Relaxed structures from a DFT study of Be on Rh's site at the intrinsic stacking fault on (111) in Rh (Fm-3m)

They can include metastable forms and reference structures, such as a clean host or a free molecule. Learned potentials proposed many of the starting structures, and made any amorphous part.

A guest at one site (BeRh131), relaxed in r2SCAN:
132
Lattice="8.0634 -4.6554 0 0 9.3109 0 0 0 24.1441" pbc="T T T"
Rh 4.032 -2.327 0
Rh 6.719 -2.328 0
Rh 0 0 -0.001
Rh 2.687 0 -0.001
Rh 5.375 0 0
Rh 1.344 2.327 -0.001
Rh 4.032 2.328 0
Rh 6.719 2.328 0
Rh 0.001 4.656 0
Rh 2.687 4.656 0
Rh 5.376 4.655 0
Rh 1.344 6.983 0
Rh 5.376 -3.103 2.196
Rh 1.344 -0.776 2.196
Rh 4.035 -0.778 2.199
Rh 6.719 -0.776 2.196
Rh 0 1.552 2.196
Rh 2.688 1.552 2.196
Rh 5.376 1.552 2.196
Rh 1.344 3.883 2.199
Rh 4.032 3.879 2.196
Rh 6.717 3.878 2.199
Rh 0 6.207 2.196
Rh 2.687 6.207 2.196
Rh 6.72 -3.881 4.391
Rh 2.689 -1.55 4.391
Rh 5.38 -1.554 4.4
Rh 1.344 0.776 4.4
Rh 4.031 0.775 4.391
Rh 6.72 0.776 4.392
Rh 0.002 3.104 4.391
Rh 2.686 3.104 4.391
Rh 5.372 3.101 4.4
Rh 1.344 5.436 4.4
Rh 4.032 5.431 4.392
Rh -0.001 7.76 4.391
Rh 6.717 -2.326 6.588
Rh 0.002 0.001 6.597
Rh 2.686 0.001 6.597
Rh 5.375 0.002 6.594
Rh 8.062 -0.002 6.594
Rh 1.344 2.326 6.597
Rh 4.034 2.329 6.588
Rh 6.722 2.328 6.594
Rh 2.689 4.654 6.594
Rh 5.377 4.657 6.594
Rh 1.344 6.98 6.588
Rh 4.03 6.983 6.594
Rh 5.382 -3.102 8.79
Rh 1.344 -0.75 8.814
Rh 4.027 -0.773 8.783
Rh 6.721 -0.782 8.79
Rh 0.022 1.539 8.814
Rh 2.666 1.539 8.814
Rh 5.369 1.554 8.79
Rh 1.344 3.875 8.783
Rh 4.03 3.873 8.79
Rh 6.724 3.882 8.783
Rh 0.005 6.212 8.79
Rh 2.683 6.212 8.79
Rh 6.761 -3.888 10.967
Rh 5.375 -1.551 10.97
Rh 2.675 -1.512 10.967
Be 1.344 0.776 10.978
Rh 3.991 0.767 10.967
Rh 6.72 0.776 10.969
Rh 0.028 3.072 10.967
Rh 2.66 3.072 10.967
Rh 5.377 3.104 10.97
Rh 1.344 5.43 10.97
Rh 4.032 5.431 10.969
Rh 0.013 7.799 10.967
Rh 1.344 -0.753 13.129
Rh 0.02 1.54 13.129
Rh 2.668 1.54 13.129
Rh 5.384 -3.103 13.166
Rh 4.037 -0.779 13.171
Rh 6.723 -0.784 13.166
Rh 5.367 1.553 13.166
Rh 1.344 3.885 13.171
Rh 4.028 3.872 13.166
Rh 6.715 3.877 13.171
Rh 0.005 6.214 13.166
Rh 2.683 6.214 13.166
Rh 1.344 0.776 15.335
Rh 6.722 -3.879 15.354
Rh 5.376 -1.552 15.357
Rh 2.686 -1.55 15.354
Rh 4.029 0.777 15.354
Rh 6.72 0.776 15.354
Rh 0.001 3.101 15.354
Rh 2.687 3.101 15.354
Rh 5.375 3.103 15.357
Rh 1.344 5.432 15.357
Rh 4.032 5.431 15.354
Rh 0.002 7.761 15.354
Rh 4.031 -2.326 17.547
Rh 0.002 0.001 17.548
Rh 2.685 0.001 17.548
Rh 5.374 0 17.547
Rh 1.344 2.325 17.548
Rh 6.72 2.329 17.547
Rh 0.001 4.654 17.547
Rh 2.687 4.654 17.547
Rh 5.377 4.656 17.547
Rh 6.72 -2.328 17.551
Rh 4.031 2.327 17.551
Rh 1.344 6.984 17.551
Rh 5.375 -3.103 19.748
Rh 4.031 -0.776 19.748
Rh 6.718 -0.775 19.748
Rh 5.377 1.552 19.748
Rh 1.344 3.879 19.748
Rh 4.033 3.88 19.748
Rh 6.72 3.88 19.748
Rh 0 6.206 19.748
Rh 2.688 6.206 19.748
Rh 1.344 -0.776 19.751
Rh 0 1.552 19.751
Rh 2.688 1.552 19.751
Rh 6.719 -3.88 21.947
Rh 2.688 -1.552 21.947
Rh 5.374 -1.551 21.946
Rh 1.344 0.776 21.947
Rh 4.032 0.776 21.947
Rh 6.72 0.776 21.946
Rh 0 3.104 21.947
Rh 2.688 3.104 21.947
Rh 5.377 3.104 21.946
Rh 1.344 5.43 21.946
Rh 4.032 5.431 21.946
Rh 0 7.759 21.947

A guest at one site (BeRh131), relaxed in r2SCAN:
132
Lattice="8.0634 -4.6554 0 0 9.3109 0 0 0 24.1441" pbc="T T T"
Rh 4.031 -2.327 0.002
Rh 6.72 -2.327 0.002
Rh 2.688 0.001 0.002
Rh 5.378 -0.001 0.003
Rh 1.345 2.327 0.002
Rh 4.031 2.327 0.002
Rh 6.719 2.328 0.002
Rh 0 4.655 0.002
Rh 2.688 4.658 0.003
Rh 5.376 4.655 0.002
Rh 8.061 4.654 0.003
Rh 1.344 6.984 0.002
Rh 5.376 -3.104 2.197
Rh 8.063 -3.105 2.195
Rh 4.033 -0.776 2.195
Rh 6.724 -0.779 2.205
Rh 2.688 1.552 2.202
Rh 5.376 1.551 2.195
Rh 1.345 3.881 2.195
Rh 4.031 3.881 2.195
Rh 6.715 3.877 2.205
Rh 0 6.207 2.197
Rh 2.688 6.213 2.205
Rh 1.342 8.535 2.195
Rh 6.723 -3.876 4.395
Rh 2.688 -1.551 4.391
Rh 5.371 -1.55 4.395
Rh 1.347 0.778 4.395
Rh 4.029 0.778 4.395
Rh 6.716 0.779 4.395
Rh 0 3.103 4.391
Rh 2.688 3.1 4.395
Rh 5.375 3.103 4.391
Rh 1.343 5.427 4.395
Rh 4.033 5.427 4.395
Rh 0.005 7.76 4.395
Rh 6.721 -2.324 6.594
Rh 0.003 0.002 6.593
Rh 2.688 0.02 6.613
Rh 5.373 0.002 6.593
Rh 8.061 -0.003 6.594
Rh 1.361 2.318 6.613
Rh 4.014 2.318 6.613
Rh 6.718 2.331 6.594
Rh 2.688 4.652 6.593
Rh 5.378 4.652 6.594
Rh 1.348 6.983 6.594
Rh 4.028 6.983 6.594
Rh 5.376 -3.104 8.779
Rh 6.72 -0.776 8.78
Rh 1.368 -0.735 8.778
Rh 4.007 -0.735 8.778
Rh 0.047 1.553 8.778
Be 2.688 1.552 8.776
Rh 5.328 1.553 8.778
Rh 1.367 3.838 8.778
Rh 4.009 3.838 8.778
Rh 6.719 3.879 8.78
Rh 0 6.207 8.779
Rh 2.688 6.208 8.78
Rh 1.37 0.791 10.926
Rh 4.006 0.791 10.926
Rh 2.688 3.074 10.926
Rh 6.725 -3.883 10.96
Rh 8.061 -1.55 10.959
Rh 5.376 -1.546 10.96
Rh 6.714 0.773 10.96
Rh 5.378 3.105 10.959
Rh 1.349 5.428 10.96
Rh 4.026 5.428 10.96
Rh 0 7.765 10.96
Rh 2.688 7.756 10.959
Rh 2.688 1.552 13.15
Rh 5.376 -3.104 13.17
Rh 1.344 -0.774 13.165
Rh 4.032 -0.774 13.165
Rh 6.718 -0.775 13.171
Rh 0.002 1.551 13.165
Rh 5.374 1.551 13.165
Rh 1.346 3.878 13.165
Rh 4.03 3.878 13.165
Rh 6.721 3.88 13.171
Rh 0 6.207 13.17
Rh 2.688 6.206 13.171
Rh 6.72 -3.878 15.359
Rh 2.688 -1.552 15.36
Rh 5.375 -1.552 15.359
Rh 1.344 0.776 15.356
Rh 4.032 0.776 15.356
Rh 6.72 0.777 15.359
Rh 0 3.103 15.36
Rh 2.688 3.103 15.356
Rh 5.375 3.103 15.36
Rh 1.343 5.431 15.359
Rh 4.033 5.431 15.359
Rh 0.001 7.758 15.359
Rh 4.031 -2.327 17.553
Rh 6.721 -2.328 17.553
Rh 0.001 0 17.552
Rh 2.688 0.001 17.553
Rh 5.375 0 17.552
Rh 1.345 2.327 17.553
Rh 4.03 2.327 17.553
Rh 6.718 2.328 17.553
Rh 0.001 4.654 17.553
Rh 2.688 4.654 17.552
Rh 5.375 4.654 17.553
Rh 1.345 6.984 17.553
Rh 5.376 -3.104 19.753
Rh 1.344 -0.777 19.752
Rh 4.032 -0.777 19.752
Rh 6.719 -0.776 19.754
Rh -0.001 1.552 19.752
Rh 2.688 1.552 19.753
Rh 5.376 1.552 19.752
Rh 1.343 3.88 19.752
Rh 4.032 3.88 19.752
Rh 6.72 3.88 19.754
Rh 0 6.207 19.753
Rh 2.688 6.207 19.754
Rh 1.344 0.776 21.948
Rh 4.031 0.776 21.948
Rh 2.688 3.103 21.948
Rh 6.72 -3.88 21.95
Rh 2.688 -1.551 21.95
Rh 5.375 -1.551 21.95
Rh 6.719 0.776 21.95
Rh 0 3.103 21.95
Rh 5.375 3.103 21.95
Rh 1.344 5.431 21.95
Rh 4.031 5.431 21.95
Rh 0 7.759 21.95

A guest at one site (BeRh131), relaxed in r2SCAN:
132
Lattice="8.0634 -4.6554 0 0 9.3109 0 0 0 24.1441" pbc="T T T"
Rh 4.036 -2.33 0.01
Rh 6.72 -2.327 0.001
Rh 0 0 0.008
Rh 2.688 -0.001 0.001
Rh 5.376 0 0.002
Rh 1.343 2.328 0.001
Rh 4.028 2.325 0.01
Rh 6.719 2.328 0.001
Rh 0 4.66 0.01
Rh 2.688 4.655 0.002
Rh 5.375 4.655 0.001
Rh 1.345 6.983 0.001
Rh 5.377 -3.104 2.196
Rh 1.341 -0.774 2.2
Rh 4.028 -0.772 2.2
Rh 6.718 -0.781 2.2
Rh 0 1.549 2.2
Rh 2.687 1.551 2.196
Rh 5.381 1.553 2.2
Rh 1.346 3.875 2.2
Rh 4.035 3.883 2.2
Rh 6.722 3.881 2.2
Rh 0 6.208 2.196
Rh 2.683 6.208 2.2
Rh 6.74 -3.891 4.417
Rh 5.373 -1.556 4.394
Rh 2.685 -1.55 4.394
Rh 1.324 0.764 4.417
Rh 4.029 0.78 4.394
Rh 6.724 0.776 4.394
Rh 0 3.1 4.394
Rh 2.69 3.1 4.394
Rh 5.379 3.105 4.394
Rh 1.339 5.431 4.394
Rh 4.034 5.435 4.394
Rh 0 7.782 4.417
Rh 6.741 -2.365 6.583
Rh 4.031 -2.327 6.584
Be 0 0 6.581
Rh 2.645 0 6.583
Rh 5.376 0 6.584
Rh 1.323 2.29 6.583
Rh 4.032 2.328 6.584
Rh 6.741 2.365 6.583
Rh 0 4.655 6.584
Rh 2.688 4.655 6.584
Rh 5.418 4.656 6.583
Rh 1.322 7.02 6.583
Rh 1.32 -0.762 8.743
Rh 0 1.525 8.743
Rh 6.743 3.893 8.743
Rh 5.378 -3.105 8.767
Rh 4.028 -0.78 8.767
Rh 6.725 -0.777 8.767
Rh 2.686 1.551 8.767
Rh 5.374 1.557 8.767
Rh 1.339 3.878 8.767
Rh 4.035 3.876 8.767
Rh 0 6.21 8.767
Rh 2.689 6.212 8.767
Rh 6.721 -3.88 10.959
Rh 5.377 -1.552 10.957
Rh 2.683 -1.549 10.963
Rh 1.343 0.775 10.959
Rh 4.03 0.775 10.957
Rh 6.719 0.778 10.957
Rh 0 3.098 10.963
Rh 2.686 3.103 10.957
Rh 5.38 3.106 10.963
Rh 1.344 5.433 10.957
Rh 4.033 5.43 10.957
Rh 0 7.76 10.959
Rh 5.373 -3.102 13.173
Rh 1.344 -0.776 13.17
Rh 4.03 -0.776 13.168
Rh 6.721 -0.778 13.168
Rh 0 1.552 13.17
Rh 2.69 1.553 13.173
Rh 5.377 1.554 13.168
Rh 1.343 3.878 13.168
Rh 4.034 3.879 13.168
Rh 6.719 3.879 13.17
Rh 0 6.204 13.173
Rh 2.687 6.209 13.168
Rh 6.719 -3.879 15.362
Rh 2.689 -1.552 15.363
Rh 5.376 -1.552 15.361
Rh 1.344 0.776 15.362
Rh 4.032 0.775 15.361
Rh 6.719 0.777 15.361
Rh 0 3.105 15.363
Rh 2.687 3.104 15.361
Rh 5.375 3.103 15.363
Rh 1.345 5.432 15.361
Rh 4.032 5.43 15.361
Rh 0 7.759 15.362
Rh 4.032 -2.328 17.557
Rh 6.72 -2.328 17.556
Rh 0 0 17.556
Rh 2.687 0 17.556
Rh 5.376 0 17.556
Rh 1.344 2.327 17.556
Rh 4.031 2.328 17.557
Rh 6.72 2.328 17.556
Rh 0 4.656 17.557
Rh 2.688 4.655 17.556
Rh 5.376 4.656 17.556
Rh 1.344 6.983 17.556
Rh 5.376 -3.104 19.756
Rh 1.344 -0.776 19.754
Rh 4.032 -0.776 19.756
Rh 6.72 -0.776 19.756
Rh 0 1.552 19.754
Rh 2.688 1.552 19.756
Rh 5.375 1.552 19.756
Rh 1.344 3.88 19.756
Rh 4.032 3.879 19.756
Rh 6.72 3.88 19.754
Rh 0 6.207 19.756
Rh 2.688 6.207 19.756
Rh 6.72 -3.88 21.952
Rh 2.689 -1.552 21.953
Rh 5.376 -1.552 21.952
Rh 1.343 0.775 21.952
Rh 4.031 0.776 21.952
Rh 6.72 0.776 21.952
Rh 0 3.105 21.953
Rh 2.688 3.103 21.952
Rh 5.374 3.103 21.953
Rh 1.344 5.431 21.952
Rh 4.032 5.432 21.952
Rh 0 7.76 21.952

A guest at one site (BeRh131), relaxed in r2SCAN:
132
Lattice="8.0634 -4.6554 0 0 9.3109 0 0 0 24.1441" pbc="T T T"
Rh 6.722 -2.324 0.006
Rh 0.003 0.002 0.007
Rh 2.688 0.023 0.029
Rh 5.372 0.002 0.007
Rh 8.061 -0.004 0.006
Rh 1.364 2.316 0.029
Rh 4.012 2.316 0.029
Rh 6.717 2.332 0.006
Rh 2.688 4.652 0.007
Rh 5.378 4.651 0.006
Rh 1.349 6.983 0.006
Rh 4.027 6.983 0.006
Rh 5.376 -3.104 2.192
Rh 6.72 -0.776 2.192
Rh 1.366 -0.738 2.192
Rh 4.01 -0.738 2.192
Rh 0.044 1.552 2.192
Be 2.688 1.552 2.191
Rh 5.331 1.552 2.192
Rh 1.366 3.841 2.192
Rh 4.01 3.841 2.192
Rh 6.719 3.879 2.192
Rh 0 6.207 2.192
Rh 2.688 6.207 2.192
Rh 2.688 -1.548 4.378
Rh 5.379 -1.548 4.379
Rh 1.364 0.787 4.357
Rh 4.012 0.787 4.357
Rh 6.718 0.771 4.379
Rh 0.003 3.102 4.378
Rh 2.688 3.081 4.357
Rh 5.372 3.102 4.378
Rh 8.061 3.107 4.379
Rh 1.349 5.432 4.379
Rh 4.027 5.432 4.379
Rh 6.721 5.427 4.379
Rh 4.034 -2.322 6.577
Rh 6.723 -2.332 6.577
Rh 0.001 0.001 6.581
Rh 2.688 0.003 6.576
Rh 5.374 0.001 6.581
Rh 1.346 2.326 6.576
Rh 4.029 2.326 6.576
Rh 6.716 2.323 6.577
Rh 0.006 4.654 6.577
Rh 2.688 4.654 6.581
Rh 5.37 4.654 6.577
Rh 1.342 6.989 6.577
Rh 5.376 -3.104 8.772
Rh 1.345 -0.777 8.773
Rh 4.031 -0.777 8.773
Rh 6.716 -0.774 8.764
Rh 0 1.553 8.773
Rh 2.688 1.552 8.765
Rh 5.376 1.553 8.773
Rh 1.343 3.879 8.773
Rh 4.033 3.879 8.773
Rh 6.723 3.881 8.764
Rh 0 6.207 8.772
Rh 2.688 6.203 8.764
Rh 6.72 -3.879 10.962
Rh 5.375 -1.551 10.962
Rh 8.063 -1.551 10.96
Rh 1.345 0.776 10.961
Rh 4.031 0.776 10.961
Rh 6.719 0.776 10.962
Rh 2.688 3.103 10.961
Rh 5.376 3.104 10.96
Rh 1.344 5.431 10.962
Rh 4.031 5.431 10.962
Rh 0.001 7.76 10.962
Rh 2.688 7.758 10.96
Rh 5.376 -3.104 13.172
Rh 1.344 -0.776 13.175
Rh 4.032 -0.776 13.175
Rh 6.719 -0.776 13.176
Rh 0 1.552 13.175
Rh 2.688 1.552 13.173
Rh 5.376 1.552 13.175
Rh 1.344 3.879 13.175
Rh 4.032 3.879 13.175
Rh 6.72 3.88 13.176
Rh 0 6.207 13.172
Rh 2.688 6.207 13.176
Rh 6.719 -3.88 15.368
Rh 2.688 -1.552 15.367
Rh 5.376 -1.552 15.368
Rh 1.344 0.776 15.365
Rh 4.031 0.776 15.365
Rh 6.72 0.776 15.368
Rh 0 3.104 15.367
Rh 2.688 3.103 15.365
Rh 5.376 3.104 15.367
Rh 1.344 5.432 15.368
Rh 4.032 5.432 15.368
Rh -0.001 7.759 15.368
Rh 4.031 -2.327 17.56
Rh 6.72 -2.328 17.56
Rh -0.001 0 17.562
Rh 2.688 0.001 17.56
Rh 5.376 0 17.562
Rh 1.344 2.327 17.56
Rh 4.031 2.327 17.56
Rh 6.719 2.328 17.56
Rh 0 4.655 17.56
Rh 2.688 4.656 17.562
Rh 5.375 4.655 17.56
Rh 1.344 6.984 17.56
Rh 5.376 -3.104 19.758
Rh 1.343 -0.776 19.757
Rh 4.033 -0.776 19.757
Rh 6.723 -0.778 19.766
Rh 0 1.551 19.757
Rh 2.688 1.552 19.764
Rh 5.376 1.551 19.757
Rh 1.344 3.88 19.757
Rh 4.031 3.88 19.757
Rh 6.716 3.877 19.766
Rh 0 6.207 19.758
Rh 2.688 6.211 19.766
Rh 6.723 -3.876 21.956
Rh 2.688 -1.552 21.951
Rh 5.371 -1.551 21.956
Rh 1.347 0.778 21.957
Rh 4.029 0.778 21.957
Rh 6.716 0.78 21.956
Rh 0 3.104 21.951
Rh 2.688 3.1 21.957
Rh 5.375 3.104 21.951
Rh 1.343 5.426 21.956
Rh 4.033 5.426 21.956
Rh 0.005 7.76 21.956

A guest at one site (BeRh131), relaxed in r2SCAN:
132
Lattice="8.0634 -4.6554 0 0 9.3109 0 0 0 24.1441" pbc="T T T"
Rh 6.741 -2.365 -0.002
Rh 4.032 -2.328 -0.002
Be 0 0 -0.002
Rh 2.645 0 -0.002
Rh 5.376 0 -0.002
Rh 1.322 2.29 -0.002
Rh 4.032 2.328 -0.002
Rh 6.741 2.365 -0.002
Rh 0 4.655 -0.002
Rh 2.688 4.655 -0.002
Rh 5.419 4.655 -0.002
Rh 1.322 7.021 -0.002
Rh 5.379 -3.105 2.184
Rh 1.323 -0.764 2.162
Rh 4.029 -0.78 2.184
Rh 6.725 -0.776 2.184
Rh 0 1.528 2.162
Rh 2.685 1.55 2.184
Rh 5.373 1.556 2.184
Rh 1.339 3.879 2.184
Rh 4.035 3.875 2.184
Rh 6.74 3.892 2.162
Rh 0 6.211 2.184
Rh 2.69 6.212 2.184
Rh 6.722 -3.881 4.379
Rh 2.689 -1.552 4.384
Rh 5.381 -1.553 4.379
Rh 1.341 0.774 4.379
Rh 4.028 0.772 4.379
Rh 6.718 0.781 4.379
Rh 0 3.104 4.384
Rh 2.682 3.102 4.379
Rh 5.375 3.103 4.384
Rh 1.345 5.437 4.379
Rh 4.035 5.427 4.379
Rh 0 7.762 4.379
Rh 4.027 -2.325 6.572
Rh 6.719 -2.328 6.582
Rh 0 0 6.574
Rh 2.688 0.001 6.582
Rh 5.376 0 6.58
Rh 1.345 2.327 6.582
Rh 4.036 2.33 6.572
Rh 6.72 2.327 6.582
Rh 0 4.65 6.572
Rh 2.688 4.655 6.58
Rh 5.376 4.656 6.582
Rh 1.343 6.983 6.582
Rh 5.373 -3.102 8.771
Rh 1.343 -0.775 8.772
Rh 4.031 -0.776 8.772
Rh 6.72 -0.776 8.772
Rh 0 1.551 8.772
Rh 2.691 1.553 8.771
Rh 5.376 1.552 8.772
Rh 1.344 3.879 8.772
Rh 4.032 3.88 8.772
Rh 6.72 3.88 8.772
Rh 0 6.204 8.771
Rh 2.688 6.208 8.772
Rh 6.72 -3.88 10.965
Rh 2.687 -1.551 10.964
Rh 5.375 -1.552 10.964
Rh 1.344 0.776 10.965
Rh 4.032 0.776 10.964
Rh 6.72 0.776 10.964
Rh 0 3.103 10.964
Rh 2.688 3.103 10.964
Rh 5.376 3.104 10.964
Rh 1.343 5.431 10.964
Rh 4.032 5.432 10.964
Rh 0 7.759 10.965
Rh 5.376 -3.104 13.177
Rh 1.344 -0.776 13.176
Rh 4.032 -0.776 13.177
Rh 6.72 -0.776 13.177
Rh 0 1.551 13.176
Rh 2.687 1.551 13.177
Rh 5.375 1.552 13.177
Rh 1.343 3.88 13.177
Rh 4.032 3.879 13.177
Rh 6.72 3.88 13.176
Rh 0 6.208 13.177
Rh 2.688 6.208 13.177
Rh 6.72 -3.88 15.369
Rh 2.691 -1.553 15.37
Rh 5.376 -1.552 15.368
Rh 1.343 0.775 15.369
Rh 4.031 0.776 15.368
Rh 6.72 0.776 15.368
Rh 0 3.107 15.37
Rh 2.688 3.103 15.368
Rh 5.373 3.102 15.37
Rh 1.344 5.432 15.368
Rh 4.032 5.431 15.368
Rh 0 7.76 15.369
Rh 4.036 -2.33 17.569
Rh 6.72 -2.327 17.559
Rh 0 0 17.567
Rh 2.688 -0.001 17.559
Rh 5.376 0 17.561
Rh 1.343 2.328 17.559
Rh 4.027 2.325 17.569
Rh 6.719 2.328 17.559
Rh 0 4.66 17.569
Rh 2.688 4.655 17.561
Rh 5.376 4.654 17.559
Rh 1.345 6.984 17.559
Rh 5.375 -3.103 19.757
Rh 1.341 -0.774 19.762
Rh 4.028 -0.772 19.761
Rh 6.718 -0.781 19.761
Rh 0 1.549 19.762
Rh 2.689 1.552 19.757
Rh 5.381 1.553 19.761
Rh 1.345 3.874 19.761
Rh 4.035 3.884 19.761
Rh 6.722 3.881 19.762
Rh 0 6.206 19.757
Rh 2.682 6.209 19.761
Rh 6.74 -3.892 21.978
Rh 2.685 -1.55 21.957
Rh 5.373 -1.556 21.956
Rh 1.323 0.764 21.978
Rh 4.029 0.78 21.956
Rh 6.725 0.776 21.956
Rh 0 3.1 21.957
Rh 2.69 3.099 21.956
Rh 5.379 3.105 21.957
Rh 1.339 5.432 21.956
Rh 4.035 5.436 21.956
Rh 0 7.783 21.978
